Relaxed structures: amorphous Ge18Sb13Se51Te18

A learned potential made each cell by melting and quenching, and DFT then relaxed it at 0 K.

A cell of the glass, with its volume free (Ge18Sb12Se50Te18), relaxed in r2SCAN+rVV10:
98
Lattice="14.556 0 0 0 14.556 0 0 0 14.556" pbc="T T T"
Se 7.846 5.066 -0.001
Se 2.874 10.49 0.092
Se 14.502 4.109 0.161
Se 8.304 14.004 0.176
Ge 12.596 11.618 0.439
Ge 1.711 2.588 0.644
Te 9.907 8.269 0.555
Ge 13.949 14.357 0.617
Sb 5.176 5.706 1.187
Se 6.596 11.141 1.188
Te 13.93 8.573 1.534
Se 14.544 12.289 1.631
Ge 11.338 2.57 1.733
Ge 8.456 6.527 1.73
Se 10.641 11.521 1.73
Ge 4.3 11.557 1.681
Se 3.613 13.813 1.735
Se 13.148 1.133 2.419
Se 9.181 1.901 2.456
Se 5.75 3.491 2.641
Te 12.009 4.935 2.6
Se 6.464 7.369 2.707
Se 2.916 5.952 2.791
Sb 11.226 9.212 2.889
Se 1.879 2.244 2.985
Ge 3.577 3.825 3.516
Se 3.69 10.484 3.71
Te 9.646 5.51 3.83
Te 4.828 14.405 3.917
Ge 10.775 13.622 4.058
Se 8.783 9.289 4.25
Te 14.001 7.303 4.616
Se 8.452 13.015 4.763
Te 0.136 13.967 4.886
Ge 3.894 12.342 5.196
Se 11.071 1.302 5.416
Se 11.752 11.761 5.493
Sb 6.383 4.493 5.634
Te 0.076 9.815 5.611
Ge 9.483 11.057 5.581
Se 3.892 3.615 5.878
Se 5.142 7.302 5.929
Te 7.616 1.801 6.088
Sb 2.576 6.628 6.08
Ge 13.169 0.997 6.369
Sb 11.502 7.234 6.454
Se 2.389 9.201 6.551
Se 11.218 4.67 6.71
Se 5.521 11.398 6.717
Te 1.762 12.742 6.764
Se 5.405 0.745 6.852
Te 14.416 3.261 6.914
Se 8.84 7.738 7.565
Ge 6.247 13.324 7.883
Te 9.26 10.221 8.119
Ge 5.156 6.731 8.238
Se 1.483 1.892 8.309
Se 6.609 4.815 8.28
Te 13.354 10.699 8.513
Se 12.683 14.489 8.454
Se 2.925 6.177 8.705
Se 12.795 7.306 8.72
Se 8.464 13.377 8.659
Sb 12.346 4.79 9.144
Sb 8.881 1.367 9.19
Se 6.015 8.568 9.459
Ge 14.469 0.821 9.768
Se 4.833 12.996 9.807
Sb 8.23 6.893 10.037
Te 1.003 9.89 9.957
Se 6.496 2.094 10.14
Se 9.939 4.566 10.421
Se 1.334 13.753 10.629
Se 12.268 11.616 10.776
Se 1.712 3.835 11.121
Se 13.045 2.039 11.303
Te 10.193 8.35 11.439
Te 5.652 0.157 11.537
Se 9.745 0.428 11.505
Se 5.055 5.431 11.581
Sb 4.288 7.945 11.777
Se 13.272 5.951 11.868
Sb 0.019 11.755 11.914
Se 8.058 11.321 11.973
Ge 14.272 3.825 12.347
Ge 8.062 13.634 12.448
Te 4.021 11.466 12.584
Ge 3.051 4.914 12.748
Sb 10.717 5.828 12.685
Se 6.395 8.216 13.292
Ge 6.341 10.565 13.46
Se 12.332 13.567 13.602
Te 2.308 7.078 13.843
Se 13.066 9.592 13.836
Se 11.068 2.493 13.947
Se 1.244 0.635 13.955
Se 3.805 3.171 14.225
Sb 8.513 2.078 14.463

A cell of the glass, with its volume free (Ge18Sb14Se52Te18), relaxed in r2SCAN+rVV10:
102
Lattice="14.7603 0 0 0 14.7603 0 0 0 14.7603" pbc="T T T"
Te 13.133 3.922 0.024
Sb 9.854 14.682 0.059
Te 11.734 7.556 0.193
Sb 9.517 5.744 0.332
Te 14.529 11.341 0.261
Se 7.906 12.953 0.346
Se 8.511 2.127 0.528
Ge 2.603 8.425 0.514
Ge 1.829 12.947 0.474
Se 1.903 6.04 0.618
Sb 4.576 5.152 0.924
Te 4.192 12.02 1.211
Se 4.771 8.205 1.349
Te 4.342 2.276 1.445
Se 8.214 7.564 1.698
Te 0.637 9.384 1.939
Se 10.198 10.868 2.133
Ge 10.319 8.525 2.218
Se 10.459 4.412 2.379
Te 1.531 14.681 2.554
Te 10.198 0.076 2.846
Sb 12.59 5.859 2.97
Se 12.451 13.671 3.024
Se 1.281 3.53 3.092
Sb 14.014 1.926 3.489
Se 4.295 5.241 3.494
Sb 12.284 11.078 3.685
Te 7.115 10.81 3.978
Se 0.884 12.574 3.953
Sb 5.258 7.688 4.166
Se 11.391 7.845 4.22
Se 0.399 7.149 4.386
Se 3.3 9.5 4.521
Sb 7.774 3.766 4.551
Te 3.989 13.534 4.658
Se 6.284 14.683 4.664
Ge 0.564 4.856 4.925
Se 12.972 4.213 5.055
Se 8.198 6.237 5.125
Ge 4.862 11.115 5.29
Se 9.929 2.625 5.583
Se 0.352 1.263 5.727
Te 8.629 12.386 5.708
Sb 14.186 13.636 5.909
Se 14.537 10.082 5.986
Te 10.889 10.916 6.162
Se 6.164 3.453 6.545
Ge 6.144 1.095 6.767
Se 1.913 4.904 6.792
Se 4.774 6.99 6.79
Sb 1.389 7.686 6.767
Se 7.971 8.919 7.622
Se 1.305 13.192 7.634
Se 4.961 11.114 7.66
Ge 9.625 1.89 7.789
Sb 8.091 6.316 7.763
Se 10.711 6.623 7.804
Te 3.839 0.656 7.891
Ge 5.618 8.851 7.963
Ge 0.197 11.148 8.001
Se 11.464 0.392 8.089
Se 7.9 0.328 8.193
Se 14.099 7.32 8.515
Se 13.187 3.873 8.729
Se 12.976 11.646 9.234
Se 1.902 10.059 9.297
Se 4.32 4.504 9.355
Ge 11.205 4.98 9.41
Ge 12.652 1.751 9.621
Se 9.357 3.457 9.6
Se 14.687 0.687 10.232
Se 4.946 8.336 10.173
Sb 1.868 4.523 10.275
Ge 0.512 8.341 10.263
Te 4.73 0.557 10.437
Sb 10.706 8.357 10.819
Sb 7.087 9.565 10.99
Ge 4.725 3.077 11.189
Se 8.381 7.278 11.199
Se 2.11 6.929 11.318
Ge 14.116 11.654 11.322
Te 1.889 12.392 11.341
Se 11.715 6.005 11.534
Se 9.489 11.834 11.632
Se 11.557 1.817 11.729
Se 8.116 0.285 11.936
Se 13.929 9.31 11.99
Se 5.372 12.31 12.021
Ge 13.494 0.548 12.297
Se 6.732 3.818 12.315
Se 2.787 3.476 12.497
Ge 7.624 12.849 12.772
Se 12.817 13.036 12.789
Se 2.722 9.601 13.203
Te 10.482 9.98 13.242
Se 1.849 14.223 13.2
Ge 7.036 1.773 13.47
Te 0.142 5.604 13.461
Se 6.623 9.235 13.569
Ge 4.791 10.717 13.75
Se 4.885 0.97 14.071
Te 14.49 1.551 14.487

A cell of the glass, with its volume free (Ge18Sb12Se50Te18), relaxed in r2SCAN+rVV10:
98
Lattice="14.6067 0 0 0 14.6067 0 0 0 14.6067" pbc="T T T"
Ge 10.165 10.275 0.27
Ge 1.386 6.218 0.464
Te 5.88 0.207 0.686
Ge 8.489 3.093 0.739
Se 14.266 7.767 1.079
Se 4.304 11.528 1.086
Se 7.419 5.184 1.154
Te 2.26 1.926 1.314
Se 12.882 0.968 1.434
Te 11.515 12.197 1.43
Sb 8.278 13.549 1.523
Te 12.69 5.837 1.816
Se 9.543 8.55 1.809
Sb 6.379 10.091 1.766
Se 0.909 12.978 1.837
Se 2.647 5.829 2.437
Te 5.652 3.947 2.489
Se 12.902 10.369 2.703
Se 8.702 1.828 2.756
Ge 1.757 0.167 3.141
Ge 11.14 9.005 3.516
Sb 11.109 2.379 3.668
Te 7.091 11.963 3.669
Se 12.068 6.896 4.093
Sb 1.1 7.058 4.114
Te 2.41 9.853 4.062
Se 3.626 13.751 4.19
Te 10.933 14.326 4.615
Se 4.83 9.456 4.742
Se 0.091 0.714 4.764
Te 8.902 5.469 4.802
Se 3.376 2.952 4.881
Se 14.347 4.386 5.034
Te 6.24 5.047 5.019
Se 6.685 0.767 5.36
Ge 4.33 0.9 5.605
Se 10.432 9.935 5.557
Se 2.751 6.258 5.995
Sb 12.722 11.273 6.082
Te 10.147 3.377 6.178
Sb 1.171 2.553 6.273
Se 14.042 9.044 6.531
Ge 4.175 8.035 6.566
Ge 1.475 10.256 6.561
Se 0.999 12.511 6.837
Se 12.033 0.299 6.864
Te 7.788 8.836 6.994
Sb 12.97 5.331 7.131
Se 8.847 12.594 7.34
Se 5.421 12.417 7.351
Ge 7.082 14.142 7.383
Se 5.99 7.139 7.804
Se 3.489 0.719 7.868
Sb 9.846 7.002 7.874
Se 3.037 9.425 8.119
Ge 10.846 13.394 8.32
Se 0.323 6.267 8.641
Se 11.954 11.334 8.552
Se 12.72 3.382 8.825
Te 7.463 1.532 9.013
Se 8.348 5.419 9.22
Ge 4.952 1.954 9.322
Se 4.719 4.316 9.277
Sb 1.672 12.912 9.528
Se 14.185 14.579 9.46
Se 11.375 7.812 9.9
Te 5.018 11.766 9.85
Ge 14.282 4.601 10.17
Se 0.591 10.658 10.217
Se 10.457 14.058 10.556
Se 1.417 3.026 10.69
Se 7.916 9.192 10.894
Ge 3.153 4.597 11.061
Se 2.515 6.887 11.101
Sb 7.05 6.751 11.154
Ge 12.746 14.18 11.265
Se 4.236 0.996 11.406
Te 5.945 13.681 11.507
Ge 9.914 8.2 11.718
Se 12.865 1.704 12.297
Te 13.235 5.674 12.308
Ge 0.62 11.521 12.41
Se 2.254 13.178 12.514
Se 8.959 6.404 12.92
Se 11.404 9.506 13.01
Se 13.119 12.515 12.983
Se 4.181 4.456 13.212
Ge 3.169 6.639 13.395
Sb 3.803 10.497 13.36
Se 7.107 1.889 13.816
Se 10.089 14.063 13.807
Se 1.329 9.761 13.858
Se 4.897 8.116 14.002
Ge 11.459 1.315 14.195
Te 0.005 4.166 14.186
Te 7.874 11.316 14.153
Se 10.534 3.517 14.264
Sb 0.408 0.15 14.564

A cell of the glass, with its volume free (Ge18Sb14Se52Te18), relaxed in r2SCAN+rVV10:
102
Lattice="14.7694 0 0 0 14.7694 0 0 0 14.7694" pbc="T T T"
Te 1.647 3.135 0.104
Se 5.147 3.146 0.115
Ge 2.645 8.239 0.174
Se 8.844 4.922 0.352
Ge 10.77 0.343 0.584
Ge 10.71 3.478 0.618
Te 12.918 4.938 0.575
Se 8.765 13.866 0.64
Se 3.71 10.261 0.775
Se 12.506 13.501 0.794
Se 3.825 6.293 0.893
Se 4.936 14.396 0.897
Se 14.356 1.866 0.961
Se 0.43 8.068 1.028
Ge 5.868 9.235 1.051
Te 14.389 10.446 1.397
Se 7.133 11.239 1.35
Ge 4.662 1.718 1.966
Se 9.179 8.225 2.047
Se 10.589 1.882 2.405
Ge 8.483 10.253 3.062
Se 2.585 1.573 3.151
Se 14.667 4.824 3.442
Se 12.538 8.067 3.358
Ge 5.847 8.274 3.374
Se 10.541 11.284 3.622
Se 6.1 2.293 3.719
Sb 1.236 13.153 3.74
Se 3.513 8.377 3.789
Se 10.42 4.93 3.959
Ge 9.094 6.944 4.043
Se 7.791 13.99 4.012
Ge 12.663 5.865 4.149
Se 6.831 6.204 4.157
Te 0.114 10.612 4.161
Te 3.862 12.283 4.415
Se 3.639 4.993 4.482
Se 6.849 9.973 4.77
Ge 9.716 13.07 4.98
Se 11.549 14.571 5.036
Sb 3.925 2.479 5.212
Ge 1.442 5.187 5.319
Sb 12.067 8.796 5.81
Se 0.49 14.102 6.05
Se 9.553 8.176 6.053
Sb 3.663 8.152 6.317
Sb 6.689 13.517 6.328
Se 0.974 3.19 6.475
Se 12.932 6.335 6.525
Se 1.207 7.29 6.498
Sb 13.028 12.854 6.529
Te 3.551 11.001 6.82
Se 6.828 1.257 6.901
Se 11.994 3.013 6.851
Se 9.02 12.446 7.148
Sb 10.598 5.144 7.457
Sb 10.666 0.963 7.819
Te 3.599 14.555 8.002
Se 8.087 3.744 8.323
Sb 6.454 8.099 8.433
Te 14.74 10.647 8.537
Se 12.598 14.223 8.691
Te 2.137 3.605 8.895
Sb 5.435 1.522 9.206
Se 5.123 5.954 9.158
Te 1.506 0.941 9.395
Sb 13.867 4.618 9.488
Te 12.935 8.711 9.585
Se 11.465 5.853 9.828
Se 10.816 10.196 9.764
Ge 7.259 5.312 9.969
Se 8.346 7.39 10.147
Te 4.766 9.602 10.102
Se 0.518 6.647 10.241
Te 6.2 11.958 10.161
Te 1.652 12.127 10.229
Se 7.513 0.289 10.307
Se 10.894 2.001 10.312
Ge 8.612 2.364 10.287
Se 2.946 4.064 11.684
Se 13.858 3.519 11.839
Se 7.435 3.806 11.833
Se 10.296 13.272 11.808
Se 4.106 0.568 11.879
Ge 11.182 11.062 11.961
Se 13.558 14.739 12.032
Ge 0.091 12.749 12.198
Ge 1.948 1.84 12.346
Se 2.839 7.936 12.586
Sb 0.797 5.321 12.66
Te 13.627 10.535 12.795
Te 9.922 5.671 12.926
Te 6.287 12.313 12.885
Sb 4.898 6.42 13.29
Ge 8.852 12.418 13.487
Sb 5.976 0.939 13.644
Se 10.896 1.908 13.58
Se 9.813 10.257 13.758
Se 6.714 8.199 13.88
Te 11.89 7.198 14.092
Se 1.367 13.433 14.115
Ge 14.156 14.738 14.36

A cell of the glass, with its volume free (Ge18Sb12Se50Te18), relaxed in r2SCAN+rVV10:
98
Lattice="14.6888 0 0 0 14.6888 0 0 0 14.6888" pbc="T T T"
Se 6.288 5.569 0.309
Ge 2.244 2.623 0.4
Se 0.322 1.267 0.741
Se 6.661 10.904 0.673
Se 3.358 13.037 1.146
Te 3.143 9.196 1.28
Te 14.24 5.122 1.389
Se 11.21 0.218 1.552
Se 8.925 8.146 1.597
Ge 12.256 12.771 1.565
Ge 4.77 0.134 1.797
Te 7.357 0.094 1.937
Ge 4.65 11.204 1.866
Te 5.48 4.012 2.17
Te 2.288 4.559 2.197
Te 9.754 4.358 2.636
Sb 10.978 7.032 2.728
Se 11.072 11.015 2.694
Sb 7.773 12.083 2.717
Se 14.162 9.446 2.803
Se 14.15 13.356 2.871
Ge 1.755 9.252 3.478
Se 6.144 7.853 3.603
Se 4.023 1.17 3.803
Se 12.961 2.876 3.995
Se 5.538 11.626 4.053
Ge 6.296 5.541 4.196
Ge 14.323 11.383 4.177
Sb 0.67 1.99 4.69
Se 13.588 6.666 4.798
Se 2.281 7.37 4.844
Se 1.91 11.204 4.842
Se 10.753 14.318 4.78
Se 9.963 7.94 4.935
Ge 10.972 11.953 4.918
Te 8.48 4.48 5.032
Ge 4.594 7.759 5.411
Ge 13.34 4.479 5.692
Sb 4.378 14.197 5.805
Se 12.922 11.257 6.104
Se 14.432 14.656 6.127
Se 5.008 5.561 6.225
Te 8.896 11.087 6.278
Te 6.964 0.434 6.482
Se 0.723 3.783 6.572
Sb 11.905 7.468 6.621
Se 3.182 1.539 7.049
Te 4.933 9.667 7.164
Se 11.626 4.9 7.281
Te 10.882 14.588 7.288
Ge 8.581 13.373 7.589
Ge 1.38 0.198 7.793
Te 1.126 8.731 8.015
Se 2.256 12.661 8.149
Te 8.844 3.469 8.441
Se 0.008 6.594 8.837
Se 6.275 3.289 8.957
Te 4.054 8.067 9.22
Se 8.062 9.537 9.58
Se 5.168 12.145 9.625
Se 14.535 10.087 9.821
Se 0.447 0.91 9.882
Se 13.781 13.684 9.88
Se 8.802 13.267 9.974
Ge 0.945 12.186 10.059
Te 10.143 1.949 10.311
Se 11.397 7.615 10.314
Se 3.829 1.085 10.635
Ge 6.442 7.942 10.557
Sb 6.466 1.038 10.73
Se 8.049 6.166 10.736
Se 11.609 11.267 10.759
Ge 6.401 4.515 11.039
Ge 10.064 9.396 10.998
Se 4.229 5.395 11.341
Sb 7.125 11.773 11.34
Ge 4.079 13.52 11.252
Te 0.395 6.575 11.481
Te 11.003 4.093 11.976
Se 2.13 12.481 12.119
Se 11.88 0.165 12.467
Sb 12.995 8.166 12.516
Se 6.897 2.839 12.606
Ge 11.348 12.544 12.755
Se 5.913 13.774 12.797
Se 5.981 8.554 12.893
Se 1.76 3.604 13.015
Se 9.582 9.439 13.304
Sb 4.314 6.676 13.65
Se 9.23 12.593 13.73
Sb 13.986 3.108 13.859
Sb 9.812 0.61 14.036
Se 11.754 6.355 14.023
Sb 9.177 6.967 13.952
Se 12.981 11.682 14.268
Se 10.941 3.187 14.374
Te 0.521 7.289 14.626
Se 4.348 1.641 14.682

A cell of the glass, with its volume free (Ge18Sb14Se52Te18), relaxed in r2SCAN+rVV10:
102
Lattice="14.9103 0 0 0 14.9103 0 0 0 14.9103" pbc="T T T"
Se 4.783 1.886 0.039
Se 9.491 10.324 0.085
Ge 10.451 8.156 0.221
Se 10.937 13.848 0.733
Ge 4.271 4.059 0.795
Te 5.874 11.961 0.807
Ge 13.22 7.001 1.023
Ge 6.843 2.517 1.149
Se 13.31 10.813 1.05
Se 13.524 4.64 1.261
Te 14.458 1.171 1.439
Se 0.315 8.164 1.475
Te 11.137 3.859 1.717
Te 3.578 14.343 1.892
Se 2.238 4.152 2.035
Se 6.184 4.56 2.149
Se 4.216 7.312 2.156
Se 7.943 0.847 2.339
Se 11.425 7.761 2.365
Se 6.595 10.134 2.399
Sb 12.978 13.864 2.421
Se 2.501 10.461 2.882
Sb 1.634 0.961 3.381
Ge 4.535 9.382 3.399
Ge 3.107 5.765 3.606
Se 8.164 7.315 3.737
Ge 2.917 12.659 3.712
Se 11.702 0.658 3.909
Te 11.337 11.469 4.414
Se 0.911 13.637 4.589
Ge 7.336 0.724 4.689
Se 8.265 13.431 4.718
Te 8.532 4.872 4.805
Se 1.404 6.578 5.038
Ge 10.575 13.855 5.065
Se 4.524 4.74 5.189
Se 14.803 2.868 5.287
Te 11.236 5.51 5.535
Sb 7.691 9.085 5.546
Te 4.765 12.533 5.593
Te 4.924 0.396 5.691
Se 4.888 9.069 5.673
Te 8.859 2.165 6.185
Se 10.679 8.632 6.544
Se 14.24 10.542 6.463
Te 12.58 3.459 6.623
Ge 2.596 5.172 6.559
Se 1.38 3.144 7.067
Sb 11.714 10.974 7.2
Se 11.242 14.176 7.321
Se 14.233 6.744 7.714
Te 7.896 11.804 7.676
Se 5.625 3.153 7.9
Te 7.224 7.547 7.881
Ge 14.705 9.026 8.194
Sb 2.232 11.864 8.23
Se 2.96 0.057 8.508
Sb 8.893 14.401 8.47
Se 14.266 0.355 8.587
Se 3.25 6.314 8.552
Ge 9.681 8.005 8.623
Se 2.025 9.335 8.907
Sb 7.85 3.824 9.055
Se 10.893 2.09 9.513
Ge 4.633 4.622 9.471
Se 10.613 6.012 9.453
Se 4.391 11.587 9.651
Se 13.11 9.41 9.923
Sb 5.014 14.09 9.933
Sb 13.04 6.754 10.048
Ge 13.128 1.707 10.134
Sb 7.421 10.39 10.059
Sb 1.222 0.249 10.433
Se 14.379 3.721 10.381
Se 9.86 9.575 10.391
Se 0.807 12.505 10.474
Se 7.629 1.832 10.721
Se 3.312 3.094 10.725
Se 6.441 5.494 10.679
Se 9.964 13.55 10.707
Te 7.814 12.637 11.801
Sb 9.985 1.657 11.94
Se 13.209 0.862 12.345
Se 3.844 14.309 12.29
Se 10.837 4.209 12.407
Te 0.801 6.291 12.374
Ge 2.413 12.382 12.378
Ge 2.53 4.297 12.586
Se 12.229 11.664 12.568
Sb 13.946 3.428 12.973
Te 3.074 9.938 13.158
Te 5.752 10.44 13.418
Sb 14.447 10.809 13.637
Se 4.386 5.39 13.697
Se 1.504 2.553 13.774
Se 12.348 7.599 13.771
Se 0.791 13.08 13.991
Se 7.99 3.102 14.06
Ge 9.813 4.583 14.513
Se 8.665 6.694 14.602
Te 2.107 7.067 14.81
Ge 11.441 11.709 14.796
